Relaxed structures from a DFT study of cyclo[CCCH2CCHCHCHCH] adsorbed on Si-terminated PtSi(011) (axes b < a < c)

They can include metastable forms and reference structures, such as a clean host or a free molecule. Learned potentials proposed many of the starting structures, and made any amorphous part.

A slab (C8H6Pt48Si48), relaxed in rev-vdW-DF2 with the first 48 atoms held:
110
Lattice="13.2958 0 0 -5.9615 11.8844 0 0 0 25" pbc="T T F"
Si 6.135 1.099 6
Si 12.101 1.52 6
Si 1.321 4.07 6
Si 7.286 4.491 6
Si -3.494 7.041 6
Si 2.472 7.462 6
Si 4.988 10.012 6
Si -2.342 10.433 6
Pt 3.877 0.831 6.859
Pt 8.06 2.352 6.859
Pt -0.938 3.802 6.859
Pt 3.245 5.323 6.859
Pt 7.544 6.773 6.859
Pt -1.569 8.294 6.859
Pt 2.729 9.744 6.859
Pt 6.912 11.265 6.859
Pt 10.164 0.376 7.21
Pt 1.167 1.826 7.21
Pt 5.35 3.347 7.21
Pt 9.648 4.797 7.21
Pt 0.535 6.318 7.21
Pt 4.834 7.768 7.21
Pt -4.279 9.289 7.21
Pt 0.019 10.739 7.21
Si 7.906 0.108 8.069
Si 10.422 2.658 8.069
Si 3.091 3.079 8.069
Si 5.607 5.629 8.069
Si -1.723 6.051 8.069
Si 0.793 8.601 8.069
Si 6.758 9.022 8.069
Si -4.021 11.572 8.069
Si 4.608 0.151 9.099
Si 7.124 2.701 9.099
Si -0.206 3.122 9.099
Si 2.31 5.672 9.099
Si 8.275 6.093 9.099
Si -2.505 8.643 9.099
Si 3.461 9.065 9.099
Si 5.977 11.615 9.099
Pt 0.567 0.984 9.958
Pt 4.866 2.433 9.958
Pt 9.049 3.955 9.958
Pt 0.051 5.405 9.958
Pt 4.234 6.926 9.958
Pt 8.533 8.376 9.958
Pt -0.58 9.897 9.958
Pt 3.719 11.347 9.958
Pt 6.939 0.455 10.229
Pt 11.195 1.97 10.282
Pt 2.126 3.446 10.285
Pt 6.342 4.929 10.311
Pt -2.673 6.404 10.288
Pt 1.548 7.909 10.254
Pt 5.802 9.388 10.254
Pt -3.268 10.892 10.264
Si 2.827 1.306 11.121
Si 8.945 1.638 11.061
Si -1.953 4.269 11.144
Si 4.092 4.654 11.108
Si 6.504 7.248 11.121
Si -0.679 7.581 11.123
Si 1.696 10.211 11.111
Si 7.792 10.561 11.12
Si 8.076 4.223 12.231
Si -0.43 1.257 12.306
Si 5.529 1.665 12.264
Si 0.722 4.611 12.298
Si 3.241 7.171 12.289
Si 9.219 7.616 12.293
Si -1.58 10.143 12.285
Si 4.398 10.583 12.287
Pt 0.917 6.926 13.039
Pt 5.219 8.393 13.031
Pt -3.889 9.937 13.032
Pt 0.383 11.339 13.031
Pt 10.549 1.003 13.11
Pt 7.838 1.861 13.104
Pt 1.532 2.427 13.142
Pt 5.819 4.04 13.058
Pt 9.998 5.385 13.114
Pt 3.58 0.469 13.21
Pt 3.033 4.879 13.219
Pt 7.284 6.457 13.207
Pt -1.801 7.834 13.195
Pt 2.427 9.338 13.187
Pt 6.691 10.842 13.203
Pt -1.227 3.447 13.266
Si 3.833 2.759 14.15
Si 2.679 11.611 14.098
Si 1.292 0.168 14.188
Si 9.735 3.146 14.153
Si -0.97 5.721 14.183
Si 4.926 6.174 14.192
Si 7.501 8.718 14.183
Si 0.145 9.08 14.17
C 6.09 3.565 15.07
C 8.443 2.925 15.512
H 7.689 4.956 15.475
C 5.103 2.78 15.586
C 7.355 3.956 15.788
H 9.446 1.273 16.406
C 8.493 1.815 16.386
C 5.103 2.064 16.821
H 7.158 3.979 16.875
H 4.113 1.849 17.241
C 7.555 1.327 17.298
C 6.158 1.51 17.529
H 7.979 0.575 17.971
H 5.828 0.983 18.43

A slab (C8H6Pt48Si48), relaxed in rev-vdW-DF2 with the first 48 atoms held:
110
Lattice="13.2958 0 0 -5.9615 11.8844 0 0 0 25" pbc="T T F"
Si 6.135 1.099 6
Si 12.101 1.52 6
Si 1.321 4.07 6
Si 7.286 4.491 6
Si -3.494 7.041 6
Si 2.472 7.462 6
Si 4.988 10.012 6
Si -2.342 10.433 6
Pt 3.877 0.831 6.859
Pt 8.06 2.352 6.859
Pt -0.938 3.802 6.859
Pt 3.245 5.323 6.859
Pt 7.544 6.773 6.859
Pt -1.569 8.294 6.859
Pt 2.729 9.744 6.859
Pt 6.912 11.265 6.859
Pt 10.164 0.376 7.21
Pt 1.167 1.826 7.21
Pt 5.35 3.347 7.21
Pt 9.648 4.797 7.21
Pt 0.535 6.318 7.21
Pt 4.834 7.768 7.21
Pt -4.279 9.289 7.21
Pt 0.019 10.739 7.21
Si 7.906 0.108 8.069
Si 10.422 2.658 8.069
Si 3.091 3.079 8.069
Si 5.607 5.629 8.069
Si -1.723 6.051 8.069
Si 0.793 8.601 8.069
Si 6.758 9.022 8.069
Si -4.021 11.572 8.069
Si 4.608 0.151 9.099
Si 7.124 2.701 9.099
Si -0.206 3.122 9.099
Si 2.31 5.672 9.099
Si 8.275 6.093 9.099
Si -2.505 8.643 9.099
Si 3.461 9.065 9.099
Si 5.977 11.615 9.099
Pt 0.567 0.984 9.958
Pt 4.866 2.433 9.958
Pt 9.049 3.955 9.958
Pt 0.051 5.405 9.958
Pt 4.234 6.926 9.958
Pt 8.533 8.376 9.958
Pt -0.58 9.897 9.958
Pt 3.719 11.347 9.958
Pt 11.172 1.965 10.233
Pt -3.281 10.858 10.232
Pt 6.954 0.455 10.255
Pt 2.127 3.465 10.295
Pt 6.347 4.943 10.279
Pt -2.667 6.41 10.267
Pt 1.55 7.909 10.282
Pt 5.797 9.39 10.252
Si 2.829 1.304 11.058
Si 8.967 1.611 11.136
Si -1.95 4.259 11.122
Si 6.51 7.253 11.123
Si -0.679 7.566 11.126
Si 1.777 10.207 11.118
Si 7.785 10.546 11.11
Si 4.114 4.634 11.151
Si 5.536 1.711 12.207
Si -1.626 10.106 12.24
Si -0.367 1.239 12.299
Si 8.072 4.177 12.295
Si 0.789 4.624 12.308
Si 3.222 7.167 12.313
Si 9.205 7.563 12.289
Si 4.348 10.596 12.387
Pt 0.296 11.448 12.899
Pt 10.651 1.013 12.994
Pt 10.059 5.394 13.039
Pt 5.208 8.377 13.029
Pt -3.924 9.861 13.024
Pt 3.516 0.41 13.091
Pt 5.748 3.933 13.087
Pt 0.913 6.917 13.115
Pt 7.929 1.889 13.22
Pt 1.584 2.428 13.168
Pt -1.149 3.438 13.21
Pt 7.251 6.341 13.189
Pt -1.769 7.845 13.229
Pt 6.695 10.793 13.193
Pt 3.077 4.884 13.295
Pt 2.408 9.38 13.257
Si 1.265 0.143 14.142
Si 3.919 2.643 14.139
Si 9.855 3.1 14.084
Si 0.157 9.132 14.113
Si -0.973 5.694 14.189
Si 4.99 6.147 14.164
Si 7.473 8.637 14.174
Si 2.166 11.547 14.482
C 0.346 11.601 15.171
H 6.561 1.824 15.537
C -0.287 10.34 15.523
C 4.433 1.52 15.607
C 5.86 1.021 15.829
H 2.481 1.681 16.409
C 3.442 1.151 16.474
C -1.173 10.026 16.523
H -1.387 8.952 16.621
H 5.981 0.87 16.919
C 3.492 0.151 17.509
C -1.877 10.8 17.521
H 2.843 0.358 18.367
H -2.124 10.201 18.404

A slab (C8H6Pt48Si48), relaxed in rev-vdW-DF2 with the first 48 atoms held:
110
Lattice="13.2958 0 0 -5.9615 11.8844 0 0 0 25" pbc="T T F"
Si 6.135 1.099 6
Si 12.101 1.52 6
Si 1.321 4.07 6
Si 7.286 4.491 6
Si -3.494 7.041 6
Si 2.472 7.462 6
Si 4.988 10.012 6
Si -2.342 10.433 6
Pt 3.877 0.831 6.859
Pt 8.06 2.352 6.859
Pt -0.938 3.802 6.859
Pt 3.245 5.323 6.859
Pt 7.544 6.773 6.859
Pt -1.569 8.294 6.859
Pt 2.729 9.744 6.859
Pt 6.912 11.265 6.859
Pt 10.164 0.376 7.21
Pt 1.167 1.826 7.21
Pt 5.35 3.347 7.21
Pt 9.648 4.797 7.21
Pt 0.535 6.318 7.21
Pt 4.834 7.768 7.21
Pt -4.279 9.289 7.21
Pt 0.019 10.739 7.21
Si 7.906 0.108 8.069
Si 10.422 2.658 8.069
Si 3.091 3.079 8.069
Si 5.607 5.629 8.069
Si -1.723 6.051 8.069
Si 0.793 8.601 8.069
Si 6.758 9.022 8.069
Si -4.021 11.572 8.069
Si 4.608 0.151 9.099
Si 7.124 2.701 9.099
Si -0.206 3.122 9.099
Si 2.31 5.672 9.099
Si 8.275 6.093 9.099
Si -2.505 8.643 9.099
Si 3.461 9.065 9.099
Si 5.977 11.615 9.099
Pt 0.567 0.984 9.958
Pt 4.866 2.433 9.958
Pt 9.049 3.955 9.958
Pt 0.051 5.405 9.958
Pt 4.234 6.926 9.958
Pt 8.533 8.376 9.958
Pt -0.58 9.897 9.958
Pt 3.719 11.347 9.958
Pt 2.131 3.436 10.25
Pt 1.535 7.919 10.241
Pt 5.809 9.39 10.247
Pt 6.951 0.466 10.292
Pt 11.166 1.97 10.268
Pt 6.373 4.938 10.291
Pt -2.686 6.414 10.255
Pt -3.271 10.878 10.253
Si 2.84 1.296 11.121
Si 8.931 1.65 11.127
Si -1.988 4.274 11.128
Si 4.137 4.589 11.098
Si 6.54 7.242 11.118
Si -0.724 7.606 11.098
Si 7.794 10.559 11.12
Si 1.735 10.213 11.151
Si 3.205 7.16 12.217
Si -0.473 1.232 12.292
Si 5.5 1.675 12.314
Si 7.982 4.243 12.303
Si 0.658 4.579 12.275
Si 9.169 7.614 12.311
Si -1.602 10.159 12.291
Si 4.354 10.585 12.268
Pt 0.851 6.9 12.92
Pt 5.196 8.383 12.941
Pt 10.487 1.004 13.044
Pt 1.512 2.421 13.023
Pt 9.976 5.433 13.029
Pt 2.971 4.869 13.126
Pt -3.918 9.914 13.056
Pt 0.38 11.327 13.11
Pt 3.556 0.437 13.212
Pt 7.777 1.958 13.188
Pt -1.288 3.399 13.216
Pt 5.655 3.999 13.158
Pt -1.795 7.873 13.237
Pt 6.661 10.826 13.187
Pt 7.207 6.419 13.27
Pt 2.47 9.296 13.3
Si -1.03 5.699 14.141
Si 4.876 6.209 14.135
Si 2.636 11.698 14.15
Si 1.263 0.184 14.178
Si 3.777 2.724 14.157
Si 9.735 3.188 14.2
Si 7.45 8.702 14.16
Si 0.145 9.078 14.179
C 2.38 8.543 15.249
C 3.864 6.664 15.667
C 1.1 8.445 15.739
H 4.471 8.746 15.742
C 3.61 8.119 16.016
H 3.563 4.66 16.267
C 3.201 5.691 16.402
C 0.627 7.83 16.919
H 3.414 8.205 17.1
H -0.339 8.19 17.291
C 2.171 5.799 17.358
C 1.145 6.734 17.615
H 2.085 4.907 17.988
H 0.538 6.456 18.483

A slab (C8H6Pt48Si48), relaxed in rev-vdW-DF2 with the first 48 atoms held:
110
Lattice="13.2958 0 0 -5.9615 11.8844 0 0 0 25" pbc="T T F"
Si 6.135 1.099 6
Si 12.101 1.52 6
Si 1.321 4.07 6
Si 7.286 4.491 6
Si -3.494 7.041 6
Si 2.472 7.462 6
Si 4.988 10.012 6
Si -2.342 10.433 6
Pt 3.877 0.831 6.859
Pt 8.06 2.352 6.859
Pt -0.938 3.802 6.859
Pt 3.245 5.323 6.859
Pt 7.544 6.773 6.859
Pt -1.569 8.294 6.859
Pt 2.729 9.744 6.859
Pt 6.912 11.265 6.859
Pt 10.164 0.376 7.21
Pt 1.167 1.826 7.21
Pt 5.35 3.347 7.21
Pt 9.648 4.797 7.21
Pt 0.535 6.318 7.21
Pt 4.834 7.768 7.21
Pt -4.279 9.289 7.21
Pt 0.019 10.739 7.21
Si 7.906 0.108 8.069
Si 10.422 2.658 8.069
Si 3.091 3.079 8.069
Si 5.607 5.629 8.069
Si -1.723 6.051 8.069
Si 0.793 8.601 8.069
Si 6.758 9.022 8.069
Si -4.021 11.572 8.069
Si 4.608 0.151 9.099
Si 7.124 2.701 9.099
Si -0.206 3.122 9.099
Si 2.31 5.672 9.099
Si 8.275 6.093 9.099
Si -2.505 8.643 9.099
Si 3.461 9.065 9.099
Si 5.977 11.615 9.099
Pt 0.567 0.984 9.958
Pt 4.866 2.433 9.958
Pt 9.049 3.955 9.958
Pt 0.051 5.405 9.958
Pt 4.234 6.926 9.958
Pt 8.533 8.376 9.958
Pt -0.58 9.897 9.958
Pt 3.719 11.347 9.958
Pt 5.798 9.377 10.243
Pt 6.955 0.471 10.266
Pt 11.177 1.968 10.257
Pt 2.135 3.443 10.264
Pt 6.36 4.931 10.253
Pt -2.676 6.411 10.262
Pt 1.546 7.912 10.264
Pt -3.274 10.884 10.271
Si 2.867 1.302 11.11
Si 8.947 1.636 11.118
Si -1.97 4.269 11.125
Si 4.128 4.61 11.125
Si 6.532 7.225 11.092
Si -0.684 7.58 11.128
Si 1.699 10.213 11.125
Si 7.752 10.593 11.11
Si -0.435 1.226 12.287
Si 5.547 1.648 12.284
Si 8.07 4.174 12.29
Si 0.713 4.626 12.286
Si 3.225 7.143 12.294
Si 9.234 7.559 12.275
Si -1.585 10.135 12.279
Si 4.391 10.547 12.289
Pt 10.549 0.969 13.022
Pt 1.552 2.435 13.036
Pt 5.743 3.95 13.028
Pt 0.907 6.928 13.049
Pt 5.231 8.344 12.985
Pt -3.919 9.863 13.001
Pt 0.395 11.339 13.043
Pt 10.034 5.391 13.062
Pt 3.604 0.437 13.207
Pt 7.849 1.883 13.204
Pt -1.234 3.398 13.208
Pt 3.019 4.859 13.21
Pt 7.256 6.351 13.209
Pt -1.781 7.848 13.22
Pt 2.442 9.325 13.197
Pt 6.714 10.823 13.309
Si 1.347 0.233 14.081
Si 7.49 8.597 14.082
Si 3.844 2.725 14.172
Si 9.787 3.122 14.179
Si -0.988 5.688 14.181
Si 4.965 6.1 14.155
Si 0.162 9.099 14.175
Si 2.674 11.612 14.166
C 6.816 10.553 15.421
C 7.361 9.335 15.823
C 0.909 0.149 15.923
H 12.073 0.656 15.921
C 6.791 11.754 16.281
H 2.87 0.391 16.671
C -4.064 11.791 16.857
C 7.823 8.947 17.095
H 7.749 7.876 17.319
H 6.667 11.569 17.358
C -4.111 10.921 17.961
C -4.796 9.695 18.069
H -3.355 11.087 18.734
H -4.569 9.138 18.982
